Relaxed structures from a DFT study of N on O's site in amorphous In-Ga-Zn oxide (In:Ga:Zn = 3:1:1)

They can include metastable forms and reference structures, such as a clean host or a free molecule. Learned potentials proposed many of the starting structures, and made any amorphous part.

A periodic cell (Ga14In42NO97Zn14, charge +1), relaxed in r2SCAN:
168
Lattice="13.0672 0 0 0 13.0672 0 0 0 13.0672" pbc="T T T"
O 4.282 11.163 0.027
O 3.555 5.395 0.139
Ga 5.457 2.046 0.164
Ga 13.02 8.68 0.387
O 0.115 10.454 0.436
Ga 12.541 3.82 0.471
O 6.594 9.517 0.521
O 6.977 2.952 0.663
O 1.22 3.105 0.79
O 6.614 6.513 0.858
O 11.963 1.968 1.003
In 2.461 7.163 1.054
O 9.297 1.138 1.173
O 5.636 0.69 1.346
In 7.961 8.119 1.292
In 4.647 9.534 1.34
O 2.512 0.235 1.415
Zn 4.263 12.442 1.423
O 9.238 4.266 1.452
In 9.749 11.204 1.544
In 7.266 4.769 1.645
In 0.377 12.24 1.649
In 2.857 4.021 1.678
O 11.923 4.918 1.85
O 0.489 7.894 1.913
O 11.316 12.384 2.132
In 7.504 0.851 2.151
Ga 10.88 1.126 2.218
O 9.548 9.259 2.222
O 2.125 5.739 2.543
O 3.144 8.576 2.55
O 7.963 11.819 2.482
Ga 10.155 5.196 2.734
O 8.687 6.664 2.786
O 4.963 11.103 2.8
O 3.701 2.816 3.087
In 0.106 6.16 3.112
O 6.708 8.734 3.058
Ga 6.769 10.569 3.138
Zn 1.178 9.252 3.156
O 0.464 0.689 3.266
O 1.02 11.076 3.256
In 2.521 1.111 3.36
O 6.491 4.748 3.501
O 10.936 1.907 3.851
O 11.162 6.457 3.902
In 9.816 8.124 3.997
O 7.663 1.499 4.072
In 6.834 6.789 4.177
In 12.925 2.407 4.436
O 9.511 4.386 4.351
O 0.216 4.523 4.502
O 0.943 7.762 4.492
In 3.067 7.804 4.639
Zn 0.33 12.175 4.629
O 3.754 0.223 4.757
O 4.873 6.926 4.835
Zn 4.252 3.021 4.885
In 7.597 3.574 4.89
In 4.405 11.364 4.931
O 6.586 11.098 4.951
O 11.218 9.241 5.068
Zn 7.36 12.963 5.092
O 1.744 2.006 5.253
O 3.282 9.721 5.402
O 8.151 7.953 5.504
In 11.12 4.983 5.563
O 11.817 12.731 5.554
In 10.284 1.372 5.824
O 9.17 12.637 5.811
O 5.854 2.787 5.87
Zn 12.692 8.18 5.934
In 10.572 11.024 5.875
O 6.902 5.456 6.028
O 11.745 3.04 6.149
O 3.347 4.199 6.135
In 1.365 5.101 6.165
Zn 7.231 9.589 6.186
O 1.2 11.952 6.424
In 2.539 0.614 6.637
In 4.779 5.805 6.581
O 12.585 6.228 6.58
O 2.653 6.733 6.612
O 8.476 2.526 6.744
O 6.711 0.059 7.008
O 8.856 10.258 7.092
O 3.761 11.925 7.127
Ga 6.659 1.907 7.234
In 2.388 10.325 7.187
O 9.922 5.424 7.316
In 7.992 6.547 7.352
O 0.74 9.024 7.409
O 5.974 10.059 7.584
Zn 8.399 12.124 7.571
In 12.62 12.69 7.618
O 11.145 1.162 7.822
O 11.312 11.087 7.828
Zn 12.543 2.674 7.9
O 3.665 1.864 7.96
Ga 3.2 3.646 8.011
Zn 5.482 11.906 7.953
O 0.882 1.215 8.08
Zn 8.988 3.833 8.067
O 1.371 4.061 8.081
O 5.598 7.212 8.11
Zn 1.821 7.457 8.22
O 11.138 8.303 8.171
O 4.627 4.753 8.435
In 11.619 6.242 8.466
Ga 9.564 9.235 8.46
O 3.199 8.907 8.687
Ga 5.094 8.917 8.679
O 8.429 7.846 8.867
In 12.509 9.777 8.862
O 6.367 2.128 9.024
O 7.735 5.046 9.024
O 11.843 4.048 9.282
O 8.724 12.698 9.321
Zn 10.191 0.918 9.381
O 0.503 6.617 9.434
O 0.365 11.834 9.537
Ga 5.19 6.089 9.612
O 5.254 12.611 9.758
Zn 1.243 0.56 9.869
In 4.308 1.532 9.891
O 9.495 2.676 9.96
O 9.646 10.073 10.108
In 0.778 3.974 10.189
O 2.904 3.412 10.334
O 10.735 6.216 10.447
In 7.129 0.423 10.453
In 7.061 3.628 10.48
O 5.176 9.66 10.45
O 3.679 6.587 10.608
In 8.449 6.617 10.631
Ga 10.501 4.303 10.71
O 6.396 7.114 10.752
O 12.442 9.346 10.871
O 2.874 0.391 11.024
O 0.504 1.999 11.045
N 8.487 2.146 11.009
In 2.981 8.482 11.035
O 2.326 10.403 11.011
Ga 9.438 11.728 10.999
O 10.777 13.052 10.974
In 4.045 11.542 11.117
O 5.433 4.679 11.225
In 12.758 6.796 11.36
O 5.716 1.68 11.469
In 0.452 11.124 11.539
O 7.623 11.7 11.531
O 8.761 4.758 11.563
In 6.968 9.685 11.577
Ga 3.704 4.229 11.747
In 10.468 9.062 11.78
O 0.221 4.893 12.012
In 11.888 1.227 12.12
O 8.552 8.23 12.117
O 11.108 3.324 12.17
In 5.258 6.6 12.419
O 1.318 7.816 12.376
O 10.097 10.916 12.623
In 1.968 1.427 12.747
O 0.399 12.947 12.685
O 11.572 7.713 12.878
O 3.768 2.771 13.043
In 9.108 2.896 12.97
O 3.979 8.162 12.96

A periodic cell (Ga14In42NO97Zn14, charge +1), relaxed in HSE06:
168
Lattice="13.0672 0 0 0 13.0672 0 0 0 13.0672" pbc="T T T"
O 4.327 11.182 0.017
O 3.557 5.382 0.129
Ga 5.481 2.063 0.152
Ga 13.019 8.672 0.368
O 0.112 10.445 0.428
Ga 12.533 3.814 0.463
O 6.956 3.042 0.589
O 6.587 9.516 0.563
O 1.22 3.1 0.747
O 6.611 6.518 0.846
O 11.966 1.967 1.003
In 2.454 7.155 1.047
O 9.28 1.2 1.192
O 5.681 0.717 1.34
In 7.948 8.109 1.312
In 4.619 9.549 1.319
O 2.538 0.239 1.42
O 9.226 4.296 1.435
Zn 4.302 12.464 1.414
In 9.771 11.16 1.561
In 2.84 4.009 1.655
In 7.263 4.79 1.651
In 0.359 12.232 1.652
O 11.925 4.906 1.85
O 0.478 7.877 1.892
O 11.297 12.396 2.099
In 7.529 0.795 2.167
Ga 10.871 1.138 2.212
O 9.556 9.228 2.224
O 2.095 5.72 2.494
O 3.139 8.571 2.536
O 7.981 11.783 2.477
Ga 10.15 5.191 2.734
O 8.684 6.66 2.8
O 4.972 11.088 2.79
O 3.662 2.835 3.093
In 0.103 6.147 3.104
O 6.747 8.718 3.093
Zn 1.177 9.239 3.126
Ga 6.768 10.549 3.135
O 0.965 11.059 3.244
O 0.475 0.689 3.259
In 2.522 1.113 3.356
O 6.521 4.751 3.51
O 10.961 1.875 3.863
O 11.162 6.444 3.9
In 9.81 8.107 4.003
O 7.657 1.48 4.065
In 6.834 6.783 4.205
O 9.522 4.369 4.348
In 12.935 2.406 4.442
O 0.227 4.522 4.514
O 0.958 7.751 4.473
In 3.072 7.819 4.64
Zn 0.341 12.183 4.63
O 3.731 0.197 4.737
O 4.859 6.915 4.832
Zn 4.257 3.06 4.879
In 7.607 3.558 4.883
O 6.577 11.095 4.943
In 4.412 11.363 4.918
O 11.193 9.232 5.076
Zn 7.376 12.954 5.115
O 1.74 1.986 5.249
O 3.289 9.73 5.391
O 8.159 7.939 5.519
In 11.127 4.969 5.557
O 11.82 12.703 5.569
In 10.312 1.343 5.83
O 9.188 12.625 5.824
O 5.867 2.776 5.853
Zn 12.704 8.179 5.913
In 10.581 11.007 5.907
O 6.887 5.465 6.04
O 11.747 3.028 6.143
O 3.34 4.216 6.142
In 1.36 5.115 6.181
Zn 7.237 9.59 6.202
O 1.213 11.964 6.426
In 2.544 0.615 6.631
In 4.766 5.831 6.596
O 12.577 6.225 6.575
O 2.641 6.745 6.606
O 8.482 2.52 6.732
O 6.725 0.065 7.02
O 8.862 10.259 7.112
O 3.766 11.931 7.106
Ga 6.668 1.913 7.23
In 2.395 10.338 7.169
O 9.941 5.414 7.305
In 8.021 6.517 7.346
O 0.737 9.058 7.391
O 5.98 10.064 7.604
Zn 8.411 12.128 7.588
In 12.635 12.681 7.622
O 11.151 1.144 7.829
O 11.334 11.089 7.842
Zn 12.538 2.664 7.898
Zn 5.478 11.914 7.95
O 3.645 1.867 7.971
Ga 3.194 3.651 8.009
O 0.882 1.209 8.078
Zn 9.008 3.816 8.062
O 1.373 4.079 8.096
O 5.556 7.229 8.123
Zn 1.826 7.5 8.213
O 11.124 8.311 8.189
O 4.606 4.769 8.434
In 11.621 6.257 8.461
Ga 9.548 9.225 8.48
Ga 5.092 8.935 8.7
O 3.196 8.959 8.689
O 8.431 7.818 8.858
In 12.509 9.761 8.862
O 6.359 2.137 9.016
O 7.757 5.027 9.007
O 11.856 4.04 9.29
O 8.721 12.708 9.341
Zn 10.198 0.917 9.396
O 0.469 6.713 9.416
O 0.382 11.83 9.545
Ga 5.162 6.1 9.612
O 5.257 12.614 9.763
Zn 1.246 0.549 9.869
In 4.312 1.524 9.885
O 9.488 2.67 9.975
O 9.623 10.078 10.118
In 0.772 3.919 10.203
O 2.89 3.404 10.348
O 10.745 6.209 10.43
In 7.134 0.449 10.456
In 7.055 3.651 10.464
O 5.204 9.665 10.475
O 3.672 6.625 10.607
In 8.44 6.624 10.631
Ga 10.509 4.307 10.713
O 6.39 7.061 10.751
O 12.423 9.396 10.87
O 2.883 0.394 11.024
N 8.48 2.183 10.99
Ga 9.43 11.734 11.013
O 10.759 13.064 11.009
O 0.494 1.97 11.054
In 2.98 8.493 11.057
O 2.345 10.407 11.058
In 4.053 11.55 11.116
O 5.413 4.664 11.209
In 12.761 6.782 11.344
O 5.704 1.666 11.462
O 8.774 4.775 11.54
In 0.461 11.123 11.54
O 7.62 11.731 11.543
In 6.968 9.736 11.632
Ga 3.708 4.194 11.759
In 10.457 9.069 11.773
O 0.203 4.883 11.982
In 11.892 1.22 12.137
O 8.532 8.25 12.108
O 11.097 3.316 12.175
In 5.252 6.585 12.413
O 1.315 7.808 12.368
O 10.061 10.898 12.636
O 0.405 12.937 12.701
In 1.975 1.404 12.752
O 11.577 7.72 12.834
In 9.081 2.926 12.957
O 3.979 8.148 12.97
O 3.774 2.754 13.053

A periodic cell (Ga14In42NO97Zn14, net moment 1 μB), relaxed in r2SCAN:
168
Lattice="13.0672 0 0 0 13.0672 0 0 0 13.0672" pbc="T T T"
O 4.21 11.144 0.027
O 3.6 5.38 0.119
Ga 5.418 1.977 0.219
Ga 0.031 8.663 0.345
O 0.235 10.432 0.445
Ga 12.535 3.804 0.454
O 6.573 9.455 0.473
O 6.927 2.855 0.806
O 1.193 3.06 0.81
O 6.633 6.504 0.878
O 11.885 1.991 0.98
In 2.495 7.136 1.038
O 9.309 1.078 1.277
In 7.985 8.131 1.285
In 4.652 9.517 1.313
O 2.472 0.23 1.413
Zn 4.221 12.414 1.424
O 5.545 0.691 1.5
O 9.203 4.255 1.48
In 9.715 11.275 1.504
In 2.854 4.003 1.625
In 7.215 4.731 1.636
In 0.391 12.226 1.657
O 11.905 4.92 1.825
O 0.529 7.885 1.889
In 7.464 0.889 2.172
O 9.562 9.312 2.192
O 11.341 12.358 2.164
Ga 10.912 1.099 2.26
O 2.121 5.709 2.516
O 3.161 8.552 2.542
O 7.926 11.831 2.46
Ga 10.139 5.218 2.729
O 8.715 6.692 2.788
O 4.94 11.066 2.795
O 3.674 2.829 3.084
In 0.112 6.158 3.083
O 6.752 8.749 3.061
Zn 1.194 9.254 3.137
Ga 6.756 10.581 3.144
O 0.431 0.702 3.277
O 1.013 11.078 3.288
In 2.483 1.141 3.35
O 6.494 4.771 3.519
O 10.925 1.916 3.878
O 11.178 6.492 3.873
In 9.822 8.167 3.968
O 7.638 1.522 4.095
In 6.867 6.808 4.192
O 9.516 4.419 4.36
In 12.888 2.408 4.487
O 0.182 4.526 4.509
O 0.938 7.762 4.472
In 3.07 7.8 4.63
O 3.701 0.229 4.742
Zn 0.305 12.186 4.651
Zn 4.287 3.027 4.855
In 7.585 3.588 4.902
O 4.903 6.97 4.851
O 6.556 11.127 4.949
In 4.369 11.371 4.905
O 11.218 9.264 5.054
Zn 7.316 12.995 5.112
O 1.704 2.026 5.271
O 3.233 9.732 5.368
In 11.146 5.042 5.529
O 8.164 7.993 5.511
O 11.786 12.764 5.571
In 10.248 1.356 5.833
O 9.132 12.626 5.81
O 5.839 2.807 5.912
Zn 12.696 8.202 5.92
In 10.544 11.033 5.864
O 6.938 5.479 6.045
O 3.369 4.203 6.092
O 11.665 3.076 6.199
In 1.384 5.072 6.161
Zn 7.231 9.616 6.184
O 1.148 11.976 6.463
In 2.497 0.619 6.637
In 4.79 5.823 6.58
O 12.613 6.238 6.574
O 2.656 6.729 6.571
O 8.434 2.513 6.684
O 6.685 0.086 7.016
O 8.839 10.289 7.126
O 3.734 11.922 7.082
In 2.361 10.33 7.165
Ga 6.621 1.927 7.297
O 9.912 5.542 7.291
In 7.936 6.618 7.421
O 0.726 9.033 7.4
O 5.937 10.048 7.55
Zn 8.391 12.165 7.604
In 12.533 12.717 7.662
Zn 9.272 3.827 7.777
O 11.323 11.05 7.788
O 11.018 1.149 7.883
Zn 5.461 11.894 7.904
O 3.655 1.838 7.956
Zn 12.433 2.655 7.957
Ga 3.268 3.644 7.974
O 0.805 1.248 8.079
O 1.47 4.108 8.091
O 5.673 7.229 8.1
O 11.172 8.307 8.148
Zn 1.81 7.45 8.173
O 4.663 4.756 8.397
In 11.667 6.266 8.463
Ga 9.612 9.262 8.462
O 3.184 8.863 8.626
Ga 5.067 8.896 8.646
O 8.485 7.895 8.938
In 12.515 9.786 8.887
O 6.342 2.107 9.106
O 7.387 5.315 9.179
O 11.983 4.098 9.267
Zn 9.9 1.227 9.441
O 0.538 6.646 9.443
O 8.626 12.791 9.351
O 9.444 3.126 9.518
Ga 5.52 5.969 9.587
O 0.308 11.843 9.559
O 5.184 12.543 9.7
Zn 1.203 0.568 9.849
In 4.283 1.504 9.905
O 9.863 10.143 10.068
In 0.864 3.975 10.183
O 2.978 3.388 10.349
In 7.362 3.538 10.403
O 10.752 6.189 10.423
O 5.09 9.627 10.414
In 6.986 0.22 10.622
Ga 10.514 4.273 10.619
O 3.922 6.527 10.592
In 8.518 6.623 10.713
O 10.648 0.17 10.907
O 6.517 7.319 10.888
O 12.508 9.334 10.896
O 2.328 10.322 10.944
Ga 9.459 11.766 10.93
O 2.797 0.331 10.987
In 3.057 8.403 10.979
O 0.528 2.011 11.054
In 4.01 11.509 11.105
O 5.619 4.604 11.257
In 12.758 6.772 11.361
O 7.648 11.443 11.434
N 8.114 1.83 11.511
In 6.925 9.463 11.504
In 0.522 11.113 11.545
O 5.445 1.264 11.629
O 8.801 4.716 11.588
Ga 3.849 4.236 11.704
In 10.537 9.156 11.822
O 0.219 4.866 12.014
In 11.895 1.209 12.095
O 11.079 3.269 12.084
O 8.692 8.236 12.183
O 1.367 7.755 12.34
In 5.3 6.583 12.409
O 10.204 11.054 12.592
In 1.975 1.42 12.718
O 0.373 12.936 12.686
O 11.614 7.731 12.875
O 3.991 8.138 12.944
O 3.765 2.783 13.044
In 9.162 2.838 13.052

A periodic cell (Ga14In42NO97Zn14, net moment 1 μB), relaxed in HSE06:
168
Lattice="13.0672 0 0 0 13.0672 0 0 0 13.0672" pbc="T T T"
O 4.223 11.149 0.022
O 3.598 5.371 0.11
Ga 5.441 1.988 0.208
Ga 0.041 8.658 0.317
Ga 12.534 3.798 0.447
O 0.234 10.427 0.435
O 6.565 9.446 0.497
O 6.918 2.891 0.813
O 1.201 3.06 0.776
O 6.628 6.498 0.866
O 11.904 1.988 0.978
In 2.489 7.129 1.03
O 9.303 1.151 1.289
In 7.971 8.119 1.301
In 4.636 9.524 1.304
O 2.481 0.235 1.421
O 9.196 4.307 1.446
Zn 4.236 12.421 1.421
O 5.59 0.674 1.451
In 9.729 11.233 1.53
In 2.845 3.995 1.61
In 7.212 4.748 1.651
In 0.378 12.221 1.656
O 11.911 4.91 1.824
O 0.524 7.87 1.862
O 11.325 12.372 2.13
In 7.48 0.872 2.169
Ga 10.91 1.112 2.249
O 9.554 9.29 2.21
O 2.095 5.693 2.474
O 3.157 8.544 2.533
O 7.94 11.818 2.456
Ga 10.135 5.224 2.722
O 8.707 6.694 2.804
O 4.947 11.055 2.788
O 3.642 2.841 3.09
In 0.11 6.151 3.072
O 6.768 8.742 3.08
Zn 1.196 9.243 3.103
Ga 6.759 10.572 3.139
O 0.437 0.702 3.275
O 0.962 11.062 3.272
In 2.477 1.145 3.352
O 6.52 4.778 3.534
O 10.95 1.883 3.89
O 11.18 6.488 3.864
In 9.808 8.154 3.982
O 7.624 1.509 4.081
In 6.863 6.81 4.219
O 9.531 4.408 4.348
In 12.892 2.413 4.494
O 0.187 4.528 4.524
O 0.952 7.753 4.45
In 3.074 7.816 4.628
Zn 0.312 12.19 4.649
O 3.671 0.202 4.724
Zn 4.303 3.073 4.845
In 7.601 3.577 4.894
O 4.889 6.961 4.851
O 6.549 11.122 4.942
In 4.378 11.371 4.895
O 11.193 9.254 5.068
Zn 7.337 12.985 5.121
O 1.691 2.008 5.273
O 3.241 9.742 5.357
In 11.154 5.042 5.515
O 8.164 7.983 5.519
O 11.786 12.727 5.587
In 10.273 1.312 5.83
O 9.147 12.603 5.822
O 5.859 2.801 5.896
Zn 12.708 8.201 5.899
In 10.55 11.009 5.908
O 3.364 4.223 6.091
O 6.923 5.485 6.056
O 11.646 3.075 6.2
In 1.378 5.092 6.177
Zn 7.235 9.614 6.203
O 1.16 11.986 6.462
In 2.502 0.619 6.63
In 4.778 5.854 6.596
O 12.602 6.239 6.571
O 2.642 6.744 6.566
O 8.459 2.496 6.652
O 6.7 0.088 7.022
In 2.368 10.343 7.146
O 3.739 11.929 7.065
O 8.846 10.28 7.151
Ga 6.646 1.929 7.282
O 9.927 5.511 7.284
In 7.951 6.562 7.438
O 0.723 9.066 7.382
O 5.946 10.059 7.574
Zn 8.395 12.16 7.622
Zn 9.402 3.742 7.742
In 12.55 12.709 7.665
O 11.335 11.059 7.818
O 11.027 1.138 7.881
Zn 12.447 2.646 7.946
Zn 5.454 11.908 7.909
O 3.633 1.845 7.963
Ga 3.264 3.652 7.958
O 0.809 1.238 8.08
O 1.473 4.12 8.099
O 5.651 7.246 8.11
Zn 1.812 7.491 8.17
O 11.165 8.315 8.171
O 4.632 4.783 8.396
In 11.661 6.278 8.459
Ga 9.597 9.243 8.487
O 3.18 8.911 8.617
Ga 5.061 8.913 8.661
O 8.502 7.846 8.929
In 12.52 9.775 8.885
O 6.342 2.126 9.081
O 7.348 5.333 9.2
O 11.998 4.086 9.267
O 0.5 6.722 9.425
O 8.618 12.791 9.373
Zn 9.919 1.203 9.452
O 9.456 3.113 9.513
Ga 5.503 5.987 9.588
O 0.328 11.844 9.561
O 5.182 12.557 9.714
Zn 1.21 0.557 9.854
In 4.286 1.511 9.894
O 9.803 10.127 10.092
In 0.861 3.924 10.191
O 2.969 3.383 10.372
In 7.359 3.55 10.374
O 10.756 6.172 10.411
O 5.091 9.641 10.43
In 6.985 0.235 10.632
Ga 10.516 4.266 10.613
O 3.934 6.584 10.586
In 8.505 6.627 10.728
O 6.524 7.346 10.913
O 12.483 9.394 10.893
O 10.626 0.162 10.952
O 2.812 0.343 10.996
In 3.071 8.428 11.002
O 2.339 10.331 10.975
Ga 9.434 11.757 10.956
O 0.517 1.986 11.062
In 4.013 11.518 11.109
O 5.604 4.616 11.249
In 12.763 6.747 11.347
O 7.619 11.457 11.445
N 8.093 1.861 11.507
In 6.918 9.471 11.537
In 0.525 11.118 11.543
O 5.457 1.32 11.601
O 8.799 4.719 11.558
Ga 3.86 4.202 11.724
In 10.528 9.155 11.822
O 0.21 4.849 11.988
In 11.892 1.203 12.108
O 11.065 3.261 12.087
O 8.694 8.233 12.201
O 1.37 7.746 12.324
In 5.294 6.579 12.402
O 10.159 11.027 12.614
In 1.976 1.405 12.725
O 0.375 12.93 12.694
O 11.631 7.733 12.829
In 9.136 2.873 13.041
O 3.988 8.127 12.96
O 3.774 2.77 13.061

A periodic cell (Ga14In42NO97Zn14, charge -1), relaxed in r2SCAN:
168
Lattice="13.0672 0 0 0 13.0672 0 0 0 13.0672" pbc="T T T"
O 3.623 5.34 0.04
O 4.074 11.057 0.053
Ga 0.072 8.656 0.341
O 0.279 10.425 0.418
Ga 12.637 3.765 0.464
O 6.581 9.475 0.461
O 1.369 3.067 0.669
O 6.647 6.525 0.853
O 12.069 1.975 0.995
In 2.515 7.087 1.025
O 6.931 2.877 1.189
O 5.799 0.552 1.293
O 9.376 1.102 1.261
In 7.996 8.152 1.273
In 4.661 9.5 1.338
Zn 4.345 12.458 1.299
O 2.54 0.225 1.36
O 9.281 4.329 1.397
In 9.743 11.31 1.52
In 3.04 3.938 1.56
In 0.446 12.227 1.619
In 7.3 4.812 1.703
O 12.002 4.857 1.845
O 0.56 7.85 1.88
O 11.397 12.381 2.127
In 7.532 0.99 2.248
Ga 10.983 1.131 2.221
O 9.59 9.324 2.17
O 2.167 5.619 2.452
O 3.179 8.504 2.555
O 8.012 11.87 2.559
Ga 10.209 5.177 2.711
O 8.723 6.707 2.778
O 4.976 11.085 2.767
O 3.724 2.8 3.094
In 0.178 6.11 3.09
O 6.767 8.782 3.055
Zn 1.234 9.23 3.121
Ga 6.787 10.622 3.13
O 0.482 0.687 3.269
In 2.525 1.121 3.293
O 1.02 11.055 3.256
O 6.509 4.859 3.563
O 10.977 1.931 3.849
O 11.208 6.457 3.846
In 9.865 8.148 3.924
O 7.781 1.549 4.191
In 6.878 6.861 4.206
O 9.524 4.402 4.338
In 12.93 2.397 4.499
O 0.215 4.519 4.543
O 0.948 7.732 4.468
Zn 0.298 12.164 4.61
O 3.73 0.235 4.704
In 3.075 7.791 4.656
Zn 4.201 2.984 4.909
In 7.56 3.633 4.936
O 4.93 7.032 4.91
O 6.554 11.14 4.944
In 4.358 11.364 4.851
O 11.223 9.25 5.046
Zn 7.336 12.986 5.112
O 1.771 2.043 5.237
O 3.18 9.75 5.309
In 11.123 5.023 5.549
O 8.194 8.018 5.505
O 11.774 12.754 5.512
In 10.189 1.415 5.789
In 10.525 11.033 5.825
O 9.143 12.641 5.832
O 5.809 2.807 5.906
Zn 12.707 8.189 5.923
O 3.366 4.218 6.133
O 6.957 5.505 6.078
O 11.668 3.054 6.173
In 1.382 5.081 6.207
Zn 7.242 9.636 6.154
O 1.139 11.972 6.438
In 2.491 0.61 6.601
In 4.809 5.813 6.585
O 12.594 6.231 6.582
O 2.657 6.739 6.594
O 8.386 2.589 6.747
O 6.697 0.101 6.995
O 3.731 11.917 7.004
In 2.363 10.327 7.142
O 8.825 10.311 7.133
Ga 6.591 1.933 7.301
O 9.895 5.564 7.29
In 7.943 6.714 7.408
O 0.723 9.03 7.401
O 5.913 10.005 7.486
Zn 8.4 12.197 7.622
In 12.499 12.708 7.593
O 11.315 11.023 7.737
O 10.963 1.115 7.844
Zn 5.475 11.856 7.795
O 3.627 1.826 7.93
Zn 8.971 3.999 7.926
O 0.739 1.262 8.007
Zn 12.321 2.636 7.969
Ga 3.284 3.642 8.028
O 1.496 4.134 8.133
O 5.711 7.23 8.102
Zn 1.821 7.463 8.212
O 11.167 8.305 8.178
O 4.694 4.756 8.403
In 11.639 6.253 8.471
Ga 9.628 9.302 8.468
O 3.196 8.888 8.58
Ga 5.07 8.895 8.644
In 12.51 9.801 8.888
O 8.488 7.945 8.964
O 6.272 2.095 9.12
O 7.499 5.26 9.097
O 11.95 4.07 9.276
Zn 9.883 1.227 9.414
O 0.518 6.627 9.438
O 8.584 12.817 9.378
O 0.214 11.845 9.542
O 9.382 3.087 9.568
Ga 5.518 5.991 9.583
O 5.199 12.462 9.561
Zn 1.094 0.586 9.779
In 4.253 1.374 9.86
O 9.927 10.19 10.065
In 0.854 3.961 10.178
O 3.003 3.333 10.334
In 7.328 3.517 10.418
O 10.746 6.152 10.44
O 5.121 9.614 10.413
O 3.939 6.638 10.53
In 6.931 0.206 10.656
Ga 10.496 4.221 10.651
In 8.558 6.609 10.707
O 2.663 0.276 10.858
O 6.557 7.271 10.867
O 12.547 9.331 10.896
O 2.392 10.382 10.87
Ga 9.443 11.78 10.948
O 10.525 0.253 10.986
O 0.493 2.018 11.019
In 3.109 8.478 11.007
O 5.614 4.666 11.165
In 4.089 11.603 11.15
In 12.765 6.772 11.359
O 7.645 11.416 11.418
In 6.946 9.436 11.489
In 0.592 11.121 11.518
O 8.77 4.7 11.588
O 5.075 0.644 11.706
Ga 3.928 4.107 11.705
N 7.458 1.926 11.83
In 10.57 9.182 11.827
O 0.159 4.839 11.995
In 11.906 1.206 12.106
O 10.987 3.187 12.115
O 8.721 8.246 12.163
O 1.394 7.746 12.33
In 5.303 6.562 12.382
In 2.087 1.384 12.638
O 10.202 11.067 12.603
O 0.406 12.934 12.652
O 11.637 7.743 12.875
Ga 5.838 1.841 13.006
O 4.056 2.71 12.982
In 9.007 2.818 13.022
O 4.015 8.108 12.97
